Relaxed surfaces of C3Ti4Hg2 (P-3m1)

Miller indices refer to the conventional cell with roughly a = 3.1 Å, c = 14.6 Å. A slab's termination, or an adsorbate's site, needn't be the most stable one. Unless it was free, the lattice is the bulk crystal's, which may come from another functional.

A (0001) slab (3 C, 2 Hg and 4 Ti atoms), relaxed in r2SCAN:
9
Lattice="3.1182 0 0 -1.5591 2.7004 0 0 0 26.4698" pbc="T T F"
Hg 1.559 0.9 7.334
Ti 0 0 9.681
C 0 1.8 10.683
Ti 1.559 0.9 12.051
C 0 0 13.235
Ti 0 1.8 14.419
C 1.559 0.9 15.787
Ti 0 0 16.789
Hg 0 1.8 19.136

A (01-13) slab (15 C, 10 Hg and 20 Ti atoms), relaxed in r2SCAN:
45
Lattice="3.1182 0 0 -1.5591 16.4627 0 0 0 25.3013" pbc="T T F"
Hg 1.559 6.886 7.209
Ti 0 9.45 7.541
C 1.559 10.713 7.68
Hg 0 4.126 7.849
Ti 0 12.323 8.032
C 1.559 13.764 8.038
C 0 0.338 8.272
Ti 0 15.204 8.314
Ti 1.559 1.632 8.467
Ti 1.559 10.641 9.828
Hg 0 8.097 9.999
C 0 12.01 10.112
Hg 1.559 5.508 10.336
Ti 1.559 13.591 10.252
C 0 15.099 10.373
Ti 0 0.105 10.519
C 1.559 1.743 10.539
Ti 0 3.071 10.787
Ti 0 11.993 12.185
Hg 1.559 9.536 12.483
C 1.559 13.347 12.451
Ti 0 14.97 12.514
C 0 0 12.651
Ti 1.559 1.492 12.787
C 0 3.116 12.85
Hg 0 6.927 12.818
Ti 1.559 4.47 13.116
Ti 1.559 13.391 14.515
C 0 14.72 14.762
Ti 1.559 16.357 14.782
C 1.559 1.364 14.928
Ti 0 2.872 15.049
Hg 0 10.955 14.965
C 1.559 4.453 15.189
Hg 1.559 8.366 15.303
Ti 0 5.822 15.473
Ti 0 14.831 16.834
Ti 1.559 1.259 16.987
C 1.559 16.125 17.029
C 0 2.698 17.263
Ti 1.559 4.14 17.269
Hg 1.559 12.336 17.453
C 0 5.749 17.621
Ti 1.559 7.012 17.76
Hg 0 9.577 18.092

A (01-12) slab (15 C, 10 Hg and 20 Ti atoms), relaxed in r2SCAN:
45
Lattice="3.1182 0 0 0 15.3153 0 0 0 27.3958" pbc="T T F"
Hg 0 8.696 7.006
Ti 1.559 11.091 7.637
C 0 12.315 7.922
Ti 1.559 13.839 8.516
C 0 15.253 8.735
Ti 1.559 1.315 9.225
C 0 2.884 9.418
Hg 0 6.592 9.429
Ti 1.559 4.139 9.797
Hg 1.559 9.351 9.845
Ti 0 11.905 10.035
C 1.559 13.212 10.529
Ti 0 14.744 10.903
C 1.559 0.899 11.246
Ti 0 2.329 11.605
C 1.559 3.936 11.871
Hg 1.559 7.655 12.23
Ti 0 5.207 12.314
Hg 0 10.393 12.487
Ti 1.559 12.874 12.58
C 0 14.177 13.035
Ti 1.559 0.455 13.341
C 0 1.905 13.698
Ti 1.559 3.354 14.055
C 0 4.947 14.36
Ti 1.559 6.251 14.816
Hg 0 8.732 14.909
Ti 0 13.917 15.082
Hg 1.559 11.469 15.166
C 1.559 15.189 15.525
Ti 0 1.48 15.791
C 1.559 2.91 16.15
Ti 0 4.38 16.493
C 1.559 5.913 16.867
Ti 0 7.219 17.361
Hg 1.559 9.774 17.551
Ti 1.559 14.986 17.599
C 0 0.925 17.978
Hg 0 12.533 17.967
Ti 1.559 2.494 18.171
C 0 3.871 18.661
Ti 1.559 5.285 18.88
C 0 6.81 19.473
Ti 1.559 8.034 19.759
Hg 0 10.429 20.39

A (01-11) slab (12 C, 8 Hg and 16 Ti atoms), relaxed in r2SCAN with the first 16 atoms held:
36
Lattice="3.1182 0 0 -1.5591 14.5836 0 0 0 27.5585" pbc="T T F"
Ti 0 4.499 11.793
Ti 0 14.252 11.787
Hg 1.559 6.95 12.247
C 0 1 12.452
Hg 0 9.634 12.657
Ti 1.559 2.332 13.117
Ti 1.559 12.085 13.112
C 0 3.829 13.751
C 0 13.254 13.807
Ti 0 0.168 14.441
Ti 1.559 4.999 14.447
Hg 0 7.45 14.901
C 1.559 1.5 15.106
Hg 1.559 10.134 15.311
Ti 0 2.832 15.771
Ti 0 12.585 15.765
Hg 0 9.336 6.564
Ti 1.559 11.217 8.016
C 0 12.385 8.485
Ti 1.559 13.806 9.311
C 1.559 0.581 9.798
Hg 1.559 9.076 9.887
Ti 0 11.593 10.474
Ti 0 1.855 10.57
C 1.559 3.353 11.115
C 1.559 12.806 11.167
C 1.559 4.278 16.392
C 1.559 13.731 16.443
Ti 1.559 0.645 16.988
Ti 0 5.491 17.084
Hg 1.559 8.008 17.671
C 0 1.919 17.761
Ti 1.559 3.277 18.247
C 0 4.698 19.074
Ti 1.559 5.867 19.542
Hg 0 7.748 20.995

A (10-10) slab (12 C, 8 Hg and 16 Ti atoms), relaxed in r2SCAN with the first 22 atoms held:
36
Lattice="3.1182 0 0 0 14.3314 0 0 0 30.0025" pbc="T T F"
Ti 1.559 1.186 11.851
C 1.559 11.791 11.851
C 0 2.54 12.751
Hg 0 8.447 12.751
Ti 0 13.146 12.751
C 1.559 0 13.651
Ti 1.559 3.56 13.651
Ti 1.559 10.771 13.651
Ti 0 1.186 14.551
Hg 0 5.885 14.551
C 0 11.791 14.551
C 1.559 2.54 15.451
Hg 1.559 8.447 15.451
Ti 1.559 13.146 15.451
C 0 0 16.351
Ti 0 3.56 16.351
Ti 0 10.771 16.351
Ti 1.559 1.186 17.252
Hg 1.559 5.885 17.252
C 1.559 11.791 17.252
C 0 2.54 18.152
Ti 0 13.146 18.152
Hg 0 9.411 6.558
Ti 1.559 10.908 8.404
C 0 11.926 9.134
Hg 1.559 8.519 9.902
Ti 1.559 13.133 10.216
C 0 0.066 10.922
Ti 0 10.747 10.944
Ti 1.559 3.584 19.059
C 1.559 14.266 19.081
Ti 0 1.198 19.786
Hg 0 5.812 20.1
C 1.559 2.405 20.869
Ti 0 3.423 21.598
Hg 1.559 4.921 23.444
